Relaxed structures: Mg3Y3PtSi2

In Mg3Y3PtSi2, every Pt atom was replaced by Rh, Pd or Ir. Each began in the structure of Mg3Y3PtSi2, and the atoms and the lattice relaxed within its symmetry.

Mg3Y3PtSi2 (P-62m), relaxed in GAM (VASP):
{"group": "P-62m", "cell": {"a": 7.17, "c": 4.228}, "sites": [["Mg", "3g", 0, 0.2457, 0.5], ["Pt", "1a", 0, 0, 0], ["Si", "2d", "1/3", "2/3", 0.5], ["Y", "3f", 0, 0.5786, 0]]}

Mg3Y3PtSi2 (P-62m), relaxed in optB86b-vdW (VASP):
{"group": "P-62m", "cell": {"a": 7.188, "c": 4.237}, "sites": [["Mg", "3g", 0, 0.2415, 0.5], ["Pt", "1a", 0, 0, 0], ["Si", "2d", "1/3", "2/3", 0.5], ["Y", "3f", 0, 0.5851, 0]]}

Mg3Y3RhSi2 (P-62m), relaxed in PBEsol (our DFT code):
{"group": "P-62m", "cell": {"a": 7.135, "c": 4.219}, "sites": [["Mg", "3g", 0, 0.2405, 0.5], ["Rh", "1a", 0, 0, 0], ["Si", "2d", "1/3", "2/3", 0.5], ["Y", "3f", 0, 0.5873, 0]]}

Mg3Y3RhSi2 (P-62m), relaxed in GAM (VASP):
{"group": "P-62m", "cell": {"a": 7.14, "c": 4.227}, "sites": [["Mg", "3g", 0, 0.2437, 0.5], ["Rh", "1a", 0, 0, 0], ["Si", "2d", "1/3", "2/3", 0.5], ["Y", "3f", 0, 0.5793, 0]]}

Mg3Y3RhSi2 (P-62m), relaxed in optB86b-vdW (VASP):
{"group": "P-62m", "cell": {"a": 7.16, "c": 4.238}, "sites": [["Mg", "3g", 0, 0.2405, 0.5], ["Rh", "1a", 0, 0, 0], ["Si", "2d", "1/3", "2/3", 0.5], ["Y", "3f", 0, 0.5871, 0]]}

Mg3Y3PdSi2 (P-62m), relaxed in PBEsol (our DFT code):
{"group": "P-62m", "cell": {"a": 7.183, "c": 4.209}, "sites": [["Mg", "3g", 0, 0.2426, 0.5], ["Pd", "1a", 0, 0, 0], ["Si", "2d", "1/3", "2/3", 0.5], ["Y", "3f", 0, 0.5825, 0]]}

Mg3Y3PdSi2 (P-62m), relaxed in GAM (VASP):
{"group": "P-62m", "cell": {"a": 7.203, "c": 4.21}, "sites": [["Mg", "3g", 0, 0.247, 0.5], ["Pd", "1a", 0, 0, 0], ["Si", "2d", "1/3", "2/3", 0.5], ["Y", "3f", 0, 0.5776, 0]]}

Mg3Y3PdSi2 (P-62m), relaxed in optB86b-vdW (VASP):
{"group": "P-62m", "cell": {"a": 7.209, "c": 4.229}, "sites": [["Mg", "3g", 0, 0.2426, 0.5], ["Pd", "1a", 0, 0, 0], ["Si", "2d", "1/3", "2/3", 0.5], ["Y", "3f", 0, 0.5824, 0]]}

Mg3Y3IrSi2 (P-62m), relaxed in PBEsol (our DFT code):
{"group": "P-62m", "cell": {"a": 7.116, "c": 4.241}, "sites": [["Ir", "1a", 0, 0, 0], ["Mg", "3g", 0, 0.2397, 0.5], ["Si", "2d", "1/3", "2/3", 0.5], ["Y", "3f", 0, 0.5894, 0]]}

Mg3Y3IrSi2 (P-62m), relaxed in GAM (VASP):
{"group": "P-62m", "cell": {"a": 7.112, "c": 4.254}, "sites": [["Ir", "1a", 0, 0, 0], ["Mg", "3g", 0, 0.2428, 0.5], ["Si", "2d", "1/3", "2/3", 0.5], ["Y", "3f", 0, 0.5794, 0]]}

Mg3Y3IrSi2 (P-62m), relaxed in optB86b-vdW (VASP):
{"group": "P-62m", "cell": {"a": 7.143, "c": 4.26}, "sites": [["Ir", "1a", 0, 0, 0], ["Mg", "3g", 0, 0.2397, 0.5], ["Si", "2d", "1/3", "2/3", 0.5], ["Y", "3f", 0, 0.589, 0]]}
